Relaxed structures: amorphous Sn80Zr12In8 oxide

A learned potential made each cell by melting and quenching, and DFT then relaxed it at 0 K.

A cell of the glass, with its volume free (In2O65Sn27Zr4), relaxed in r2SCAN+rVV10:
98
Lattice="10.7743 0 0 0 10.7743 0 0 0 10.7743" pbc="T T T"
O 3.227 6.053 0.019
Zr 9.525 6.757 0.04
O 9.678 8.919 0.181
O 7.811 0.512 0.28
Sn 5.239 6.703 0.388
In 0.336 3.826 0.631
O 9.939 2.158 0.695
O 1.879 2.46 0.679
O 0.625 7.127 0.681
O 5.097 0.283 0.954
O 9.143 5.044 1.127
Sn 3.734 1.889 1.153
O 2.565 8.42 1.304
Sn 0.718 0.906 1.415
O 2.687 0.252 1.808
O 5.926 5.332 1.753
Sn 2.119 6.428 1.806
Sn 7.473 4.071 1.863
Sn 4.13 9.492 1.885
Sn 6.865 0.433 2.067
O 7.272 9.259 2.091
O 9.328 7.268 2.22
O 5.014 7.643 2.217
O 6.34 2.423 2.343
O 0.783 4.897 2.321
O 0.346 9.805 2.352
Sn 9.171 9.214 2.619
O 3.388 5.353 2.802
O 3.521 2.542 3.069
O 8.601 0.492 3.215
O 0.388 1.844 3.168
O 8.922 3.394 3.157
Sn 9.801 5.533 3.157
O 5.254 0.29 3.521
O 1.273 7.121 3.543
O 7.808 5.554 3.609
Sn 5 6.092 3.6
O 3.474 8.985 3.848
Sn 5.278 2.363 4.109
Sn 1.307 9.062 4.114
Sn 1.897 2.038 4.423
O 5.577 4.295 4.528
O 9.957 8.997 4.519
Zr 9.132 1.99 4.597
O 2.04 0.032 4.871
O 10.53 5.278 4.975
O 6.943 2.065 5.202
Sn 4.22 10.33 5.183
Sn 1.571 5.915 5.329
O 3.521 6.197 5.316
O 5.985 6.738 5.25
O 3.868 1.644 5.483
O 2.3 3.732 5.488
Sn 7.31 5.059 5.491
O 0.125 1.982 5.694
O 1.361 7.956 5.894
O 8.715 3.683 6.079
O 5.991 10.299 6.09
O 8.752 0.615 6.356
In 9.293 9.325 6.412
O 8.522 6.288 6.643
Sn 4.673 6.278 6.914
Sn 6.785 1.054 7.042
O 3.648 9.607 6.963
Sn 3.258 2.888 7.111
O 6.245 5.008 7.294
O 0.958 5.425 7.293
O 0.342 10.045 7.259
Sn 9.817 4.754 7.454
Zr 0.003 1.251 7.613
Sn 1.884 8.835 7.62
O 5.053 2.292 7.708
O 5.736 7.759 7.821
O 1.884 1.79 7.909
O 3.198 7.187 7.984
O 3.628 4.632 8.109
O 8.501 8.565 8.096
O 7.332 2.41 8.432
Sn 7.418 6.788 8.373
O 10.009 2.993 8.541
Sn 4.747 9.32 8.742
O 6.412 10.452 8.773
O 9.248 0.421 8.918
O 0.86 7.738 9.023
O 8.898 5.62 9.092
Sn 2.081 5.895 9.052
Zr 5.795 3.635 9.199
O 2.795 9.567 9.334
O 5.948 5.684 9.626
Sn 8.146 9.684 9.809
Sn 8.654 2.059 9.935
O 0.489 5.109 9.875
O 7.589 7.654 10.289
O 0.729 0.055 10.422
O 4.56 2.975 10.541
O 4.992 8.603 10.61
O 7.35 3.411 10.713
Sn 1.162 8.954 10.688

A cell of the glass, with its volume free (In4O68Sn27Zr4), relaxed in r2SCAN+rVV10:
103
Lattice="10.8936 0 0 0 10.8936 0 0 0 10.8936" pbc="T T T"
Zr 6.634 1.223 0.196
O 0.872 0.171 0.377
O 8.914 1.698 0.48
O 5.053 4.619 0.45
O 10.36 5.532 0.457
O 7.286 5.799 0.714
O 4.879 0.122 0.808
Sn 1.027 4.104 0.864
O 2.846 9.302 0.915
O 2.503 2.573 1.011
Sn 2.594 7.067 1.032
Sn 0.598 9.323 1.288
In 2.896 0.552 1.633
O 8.677 3.917 1.56
In 8.891 6.744 1.638
O 4.603 7.172 1.7
O 9.607 8.746 1.659
O 5.698 2.471 1.836
In 3.78 3.884 1.923
O 7.238 0.257 1.953
Sn 6.744 4.252 2.055
O 1.91 5.348 2.252
O 1.395 7.831 2.467
O 7.142 8.129 2.457
Sn 9.316 2.282 2.592
O 0.253 3.15 2.583
O 9.717 0.353 2.813
O 1.423 10.427 2.838
Sn 8.338 9.679 2.962
O 5.119 4.976 3.167
O 7.45 5.687 3.327
O 4.232 0.312 3.429
Sn 6.116 1.099 3.435
O 9.932 6.45 3.489
Zr 5.743 7.083 3.506
O 7.564 2.655 3.654
O 2.999 3.475 3.771
Sn 1.05 6.466 3.874
Sn 0.229 0.061 4.306
O 3.164 6.447 4.311
O 7.05 10.357 4.402
O 9.85 9.293 4.452
Sn 1.189 3.125 4.565
O 10.28 2.019 4.722
O 1.856 1.238 4.807
O 5.239 2.217 4.963
Sn 8.563 6.052 4.95
O 7.296 7.572 5.044
O 4.933 8.304 5.032
O 0.525 4.931 5.09
Zr 4.016 4.63 5.197
Sn 3.725 0.66 5.35
O 1.101 7.809 5.433
O 5.948 4.855 5.684
Sn 6.909 3.145 5.912
O 8.664 4.293 5.927
Sn 3.133 7.832 5.875
O 2.685 9.896 6.037
Sn 6.63 9.179 6.101
O 7.862 1.458 6.242
O 2.587 3.489 6.163
O 10.849 10.819 6.341
Sn 10.263 8.724 6.397
O 5.376 10.785 6.433
O 9.605 6.814 6.506
O 3.546 5.952 6.74
Sn 9.711 1.544 6.792
O 0.267 2.957 7.073
In 10.459 4.942 7.085
O 8.5 9.511 7.085
O 3.414 1.265 7.278
O 5.875 2.766 7.671
Sn 2.076 2.597 7.906
O 2.892 8.073 7.872
O 6.253 8.551 7.945
Sn 2.034 9.946 8.01
Sn 5.203 0.824 8.205
O 0.322 8.857 8.157
O 0.963 5.941 8.353
O 1.174 0.854 8.643
O 9.258 1.904 8.719
Zr 3.028 6.132 8.698
O 3.228 3.92 8.807
O 9.371 5.006 8.904
O 5.283 5.709 8.995
O 3.782 10.348 9.028
Sn 7.819 9.134 9.093
O 6.682 0.061 9.384
Sn 5.263 3.756 9.384
Sn 10.527 6.739 9.657
O 4.873 1.888 9.931
O 8.739 7.5 9.851
O 9.288 10.13 10.009
Sn 10.38 0.867 10.053
O 3.805 7.451 10.206
O 7.075 3.186 10.267
Sn 9.035 3.632 10.3
O 0.116 2.996 10.358
O 6.281 8.518 10.601
Sn 4.469 9.403 10.628
O 2.308 5.425 10.702
O 0.933 7.873 10.748
Sn 5.665 6.593 10.803

A cell of the glass, with its volume free (In2O65Sn27Zr4), relaxed in r2SCAN+rVV10:
98
Lattice="10.9095 0 0 0 10.9095 0 0 0 10.9095" pbc="T T T"
O 2.519 10.724 0.098
O 7.2 4.677 0.248
Sn 1.841 3.886 0.389
O 7.783 7.35 0.428
Sn 3.35 6.966 0.617
O 5.215 0.373 0.841
O 5.16 6.192 1.042
O 10.424 9.64 1.029
Sn 3.523 1.371 1.106
O 7.738 1.403 1.145
O 10.893 3.975 1.222
O 7.18 9.558 1.213
Zr 9.72 2.143 1.285
O 5.249 2.855 1.312
O 4.49 8.735 1.329
O 2.088 2.49 1.865
O 3.038 4.953 1.87
Zr 6.288 7.755 1.888
Sn 5.064 4.555 2.249
O 2.386 7.557 2.25
Sn 6.739 0.221 2.436
O 2.858 0.137 2.66
O 10.806 0.957 2.664
O 8.934 3.246 2.712
Sn 10.355 9.896 2.975
In 10.465 4.607 3.228
O 6.74 5.14 3.188
O 4.739 7.366 3.504
Zr 3.335 9.163 3.461
O 7.149 7.83 3.644
O 5.309 10.242 3.588
O 8.42 10.398 3.589
Sn 1.693 1.517 3.683
Sn 2.853 6.097 3.672
O 6.333 1.749 3.796
O 1.178 9.346 3.786
O 0.861 5.981 4.033
O 4.353 4.886 4.171
O 9.826 8.24 4.162
O 3.45 2.243 4.27
In 7.587 3.37 4.318
O 0.645 3.171 4.352
Sn 4.759 0.92 4.845
O 9.136 4.809 4.808
Sn 6.003 6.265 4.813
O 2.687 7.631 4.958
Sn 0.652 7.724 5.116
Sn 8.092 8.864 5.067
O 3.297 10.414 5.235
O 0.787 0.761 5.421
O 8.708 1.903 5.548
O 6.698 4.523 5.897
Sn 10.647 2.431 5.959
O 7.605 7.099 5.986
O 6.841 10.194 6.066
O 4.987 6.476 6.528
Sn 8.838 5.571 6.594
O 0.963 8.946 6.616
O 9.309 9.679 6.589
O 5.112 1.212 6.777
O 10.374 6.897 6.79
Sn 2.056 10.604 6.857
Sn 8.424 0.524 6.997
O 10.217 4.003 7.17
O 3.935 3.878 7.376
O 3.961 9.253 7.484
O 2.254 1.527 7.558
O 2.155 6.403 7.575
O 10.096 1.452 7.728
Sn 5.64 4.779 7.717
Sn 5.632 10.401 7.771
Sn 3.851 7.305 8.001
Sn 10.369 8.711 8.08
O 7.648 5.094 8.189
Sn 3.879 2.244 8.442
O 7.284 0.381 8.564
O 0.988 10.2 8.605
O 8.493 7.733 8.844
Sn 0.857 5.944 8.968
O 5.802 2.989 9.058
Zr 10.302 3.007 9.084
O 5.026 6.112 9.113
O 4.439 0.406 9.157
O 1.198 3.883 9.302
O 9.947 5.164 9.543
O 6.01 9.162 9.499
O 9.536 10.092 9.529
O 0.311 7.74 9.563
O 3.335 8.152 9.901
Sn 8.144 5.953 9.955
Sn 7.93 9.138 10.235
O 8.769 2.707 10.28
O 3.239 2.65 10.42
Sn 4.323 9.828 10.521
Sn 0.543 10.541 10.475
O 0.184 1.625 10.617
O 2.018 5.805 10.643
Sn 6.781 2.789 10.772

A cell of the glass, with its volume free (In2O65Sn27Zr4), relaxed in r2SCAN+rVV10:
98
Lattice="10.8171 0 0 0 10.8171 0 0 0 10.8171" pbc="T T T"
In 4.233 5.711 0.139
O 9.043 1.766 0.161
O 0.091 6.681 0.411
O 5.759 8.91 0.6
O 10.265 9.93 0.654
Sn 8.387 3.838 0.796
O 6.592 0.52 0.977
Zr 7.273 7.508 1.048
O 2.349 5.013 1.114
Sn 1.36 10.338 1.108
Sn 8.598 0.069 1.292
O 3.47 7.359 1.272
Zr 5.616 2.201 1.394
O 3.457 2.354 1.421
O 3.284 10.186 1.434
Sn 1.599 6.879 1.637
O 10.157 4.308 1.683
O 4.921 4.398 1.784
O 7.533 5.601 1.772
O 7.482 2.928 2.289
Sn 4.396 8.813 2.299
O 8.104 8.976 2.263
O 0.619 0.763 2.478
O 0.876 8.556 2.505
O 5.811 7.344 2.658
Sn 3.088 3.86 2.774
Sn 5.98 5.441 3.12
O 8.363 0.479 3.271
O 5.429 10.155 3.329
O 1.363 5.965 3.443
O 5.616 2.177 3.471
O 1.239 3.41 3.47
Sn 10.429 4.591 3.665
O 9.515 6.371 3.868
O 4.039 5.278 3.998
Sn 1.462 1.482 4.09
Sn 10.557 8.043 4.083
Sn 7.302 9.706 4.128
Sn 7.58 2.198 4.189
O 9.579 2.717 4.211
O 3.235 8.148 4.154
O 2.813 10.793 4.203
O 3.303 2.406 4.342
Sn 4.677 0.811 4.615
O 6.942 4.568 4.554
Sn 2.665 6.406 4.982
O 9.008 8.947 5.05
O 6.669 0.621 5.231
O 6.388 8.315 5.248
O 0.587 9.684 5.178
O 0.846 7.192 5.668
Sn 2.572 9.461 5.658
O 10.517 4.454 5.834
O 0.803 1.482 6.016
O 7.889 2.942 6.234
O 4.389 10.304 6.184
Sn 9.883 2.534 6.272
Sn 6.909 4.691 6.529
O 2.479 5.131 6.468
O 8.998 0.612 6.706
Sn 10.004 9.742 6.68
O 3.382 7.884 6.788
Sn 5.406 8.605 6.909
O 5.143 3.567 7.077
O 8.393 6.075 7.109
Zr 10.508 6.109 7.056
O 5.555 6.294 7.176
O 1.857 9.907 7.562
Sn 3.904 5.108 7.779
O 10.131 8.089 7.786
Sn 1.201 0.987 8.234
O 2.768 2.132 8.216
O 10.31 2.337 8.259
O 6.849 8.567 8.29
O 7.009 4.528 8.542
O 6.927 1.222 8.669
O 0.573 5.662 8.671
O 10.429 10.523 8.668
Sn 7.276 6.604 8.79
Sn 2.786 8.483 8.815
O 4.505 9.433 8.804
Sn 5.862 2.896 8.949
Sn 8.89 1.032 9.053
O 3.335 6.55 9.153
O 4.137 4.041 9.554
In 10.24 8.495 9.915
O 9.158 4.57 9.975
Zr 6.012 10.324 9.993
O 4.812 1.449 10.133
O 8.098 10.178 10.087
O 1.802 0.588 10.217
O 8.498 7.386 10.209
Sn 2.906 2.308 10.252
O 1.145 3.14 10.323
O 1.538 8.679 10.325
O 6.073 6.457 10.395
Sn 0.23 4.808 10.494
O 6.579 3.304 10.796

A cell of the glass, with its volume free (In2O65Sn27Zr4), relaxed in r2SCAN+rVV10:
98
Lattice="10.7977 0 0 0 10.7977 0 0 0 10.7977" pbc="T T T"
Sn 4.25 4.935 0.001
Zr 8.935 6.804 0.017
O 4.429 0.006 0.101
O 0.074 6.257 0.062
O 9.525 8.783 0.099
O 3.632 8.343 0.16
O 0.861 3.425 0.539
Zr 6.213 0.634 0.804
O 6.048 4.466 0.802
O 6.569 9.469 1.119
O 8.466 5.082 1.245
O 7.562 2.234 1.285
Sn 1.294 5.169 1.332
Sn 0.003 10.006 1.26
O 5.113 6.834 1.517
O 1.903 9.405 1.488
Sn 2.952 0.414 1.575
O 3.263 4.422 1.719
O 4.46 1.767 1.849
O 7.861 7.312 1.81
O 9.021 0.03 1.9
Sn 3.435 8.027 2.244
O 1.103 0.753 2.404
Sn 6.644 5.703 2.372
O 1.88 6.826 2.356
Sn 8.064 9.153 2.638
O 10.127 8.662 2.665
O 4.053 9.939 2.798
O 10.727 5.382 2.894
Sn 8.509 1.687 3.026
O 10.248 2.745 3.009
O 6.868 0.426 3.147
Sn 4.014 3.15 3.188
O 5.481 4.363 3.65
O 6.333 8.695 3.749
In 0.329 7.27 3.797
O 2.273 2.93 3.953
O 4.083 7.297 4.004
O 8.077 3.43 4.059
Sn 0.73 1.665 4.17
Sn 9.878 4.328 4.347
O 7.305 6.029 4.306
Sn 5.356 10.413 4.321
O 9.606 0.75 4.576
O 4.584 1.464 4.657
O 8.701 8.828 4.83
O 1.741 8.176 5.016
In 6.679 4.197 5.407
O 10.222 6.073 5.384
Sn 7.062 7.75 5.362
O 1.688 0.478 5.483
O 0.315 3.245 5.549
Zr 3.551 7.141 5.846
O 3.987 9.789 5.779
O 2.759 5.374 5.937
O 6.719 10.282 6.044
Sn 8.884 10.424 6.109
Sn 3.518 0.938 6.35
Sn 1.65 9.44 6.517
O 6.695 2.471 6.64
O 5.521 7.445 6.626
O 3.51 2.913 6.718
O 8.79 4.239 6.658
Sn 1.743 3.947 6.828
O 7.972 6.898 6.936
O 10.554 9.576 7.037
O 5.702 4.867 7.178
O 9.294 1.081 7.407
Sn 9.654 5.918 7.368
O 2.383 7.778 7.588
O 4.889 0.997 7.888
Sn 8.354 2.691 7.863
O 2.478 10.682 7.864
Sn 5.15 3.044 8.006
O 0.712 5.353 7.968
O 8.189 9.551 7.952
Sn 6.333 10.393 8.128
O 1.186 2.621 8.165
Sn 6.538 6.371 8.258
O 10.085 7.408 8.695
O 4.989 9.141 8.905
Sn 9.932 9.507 9.03
O 6.818 3.121 9.169
O 8.258 5.418 9.218
Sn 1.308 6.93 9.234
O 3.975 3.49 9.506
O 9.393 2.931 9.619
O 5.056 6.353 9.579
O 1.217 8.937 9.619
Sn 3.073 9.913 9.637
O 7.274 7.692 9.717
O 6.946 0.512 9.783
Zr 0.601 2.13 9.933
O 10.393 0.279 10.239
O 2.476 5.816 10.431
O 2.115 0.779 10.542
Sn 5.593 8.13 10.688
Sn 7.869 3.715 10.754
